Relaxed crystal structures

GdY3Fe4O12 (Pm), relaxed in r2SCAN+U:
{"group": "Pm", "cell": {"a": 5.3, "b": 7.642, "c": 5.607, "beta": 89.97}, "sites": [["Gd", "1a", 0.0004, 0, 0.0009], ["Y", "1a", 0.4636, 0, 0.4986], ["Y", "1b", 0.5011, 0.5, 0.6341], ["Y", "1b", 0.964, 0.5, 0.1358], ["Fe", "2c", 0.4824, 0.2512, 0.0666], ["Fe", "2c", 0.9831, 0.2509, 0.5672], ["O", "1a", 0.5875, 0, 0.1066], ["O", "1a", 0.8705, 0, 0.6022], ["O", "1b", 0.0953, 0.5, 0.5263], ["O", "1b", 0.3695, 0.5, 0.0246], ["O", "2c", 0.1784, 0.1951, 0.2652], ["O", "2c", 0.2912, 0.1937, 0.761], ["O", "2c", 0.6777, 0.3087, 0.3694], ["O", "2c", 0.7895, 0.3083, 0.8706]]}
